Relaxed structures: monolayer GeS on HfTe2

The learned potential PET-MAD placed the sheet on the contact. DFT then relaxed the sheet and the contact's outer planes.

The sheet on a slab of the contact (Ge20Hf24S20Te48), relaxed in r2SCAN+rVV10:
112
Lattice="-7.065 9.2134 0 -10.5975 -9.2134 0 0 0 30.5507" pbc="T T F"
Te -8.831 -7.678 7.135
Te -11.186 -4.607 7.135
Te -7.359 -3.839 7.135
Te -3.533 -3.071 7.135
Te -13.541 -1.536 7.135
Te -9.714 -0.768 7.135
Te -5.887 0 7.135
Te -2.061 0.768 7.135
Te -12.069 2.303 7.135
Te -8.242 3.071 7.135
Te -4.416 3.839 7.135
Te -6.771 6.91 7.135
Hf -10.892 -6.91 8.894
Hf -7.065 -6.142 8.894
Hf -13.247 -3.839 8.894
Hf -9.42 -3.071 8.894
Hf -5.593 -2.303 8.894
Hf -1.766 -1.536 8.894
Hf -15.602 -0.768 8.894
Hf -11.775 0 8.894
Hf -7.948 0.768 8.894
Hf -4.121 1.536 8.894
Hf -10.303 3.839 8.894
Hf -6.476 4.607 8.894
Te -9.126 -5.375 10.648
Te -5.299 -4.607 10.648
Te -11.481 -2.303 10.648
Te -7.654 -1.536 10.648
Te -3.827 -0.768 10.648
Te 0 0 10.648
Te -13.836 0.768 10.648
Te -10.009 1.536 10.648
Te -6.182 2.303 10.648
Te -2.355 3.071 10.648
Te -8.537 5.374 10.648
Te -4.71 6.142 10.648
Te -8.902 -7.655 13.933
Te -11.265 -4.59 13.921
Te -7.426 -3.819 13.907
Te -3.592 -3.04 13.914
Te -13.624 -1.51 13.929
Te -9.795 -0.743 13.902
Te -5.956 0.025 13.899
Te -2.125 0.79 13.923
Te -12.145 2.334 13.921
Te -8.318 3.107 13.918
Te -4.493 3.868 13.926
Te -6.839 6.943 13.934
Hf -9.532 -3.03 15.647
Hf -5.705 -2.263 15.649
Hf -8.072 0.801 15.64
Hf -11.006 -6.875 15.683
Hf -7.182 -6.099 15.68
Hf -13.363 -3.799 15.672
Hf -1.881 -1.494 15.682
Hf -15.72 -0.723 15.693
Hf -11.897 0.042 15.662
Hf -4.242 1.565 15.658
Hf -10.428 3.885 15.67
Hf -6.6 4.649 15.675
Te -9.29 -5.306 17.418
Te -5.466 -4.543 17.425
Te -11.638 -2.251 17.41
Te -7.819 -1.483 17.399
Te -4.006 -0.72 17.424
Te -0.17 0.048 17.45
Te -13.989 0.819 17.44
Te -10.171 1.577 17.408
Te -6.361 2.336 17.4
Te -2.534 3.115 17.413
Te -8.715 5.418 17.436
Te -4.881 6.184 17.435
Ge -9.463 -1.774 20.705
Ge -5.889 -1.751 20.67
Ge -2.308 -1.765 20.719
Ge -12.986 2.796 20.721
Ge -9.439 2.842 20.696
Ge -12.976 -1.799 20.782
Ge -5.875 2.902 20.789
Ge -5.859 7.421 20.793
Ge -9.421 -6.369 20.854
S -4.106 -3.365 20.949
Ge -2.33 2.907 20.889
S -7.669 -3.375 20.95
S -11.203 1.209 21.021
S -7.647 1.248 20.962
S -4.105 1.271 21.006
S -11.192 -7.97 21.109
S -14.711 -3.424 21.128
S -11.202 -3.41 21.061
S -14.746 1.202 21.115
S -7.627 5.813 21.062
S -9.413 -1.064 23.012
S -5.892 -1.064 22.984
S -2.367 -1.082 23.037
S -9.434 3.532 23.014
S -12.952 3.568 23.003
S -9.405 -5.638 23.145
S -16.488 -1.091 23.108
S -12.943 -1.08 23.088
S -5.898 3.515 23.137
S -12.946 -5.67 23.221
Ge -7.631 -4.012 23.289
Ge -11.177 0.542 23.336
Ge -4.128 0.538 23.304
Ge -7.651 0.555 23.273
Ge -11.181 5.167 23.269
Ge -11.18 -4.028 23.404
Ge -14.717 0.513 23.417
Ge -0.601 0.509 23.4
Ge -7.671 5.126 23.375
Ge -4.14 5.138 23.454
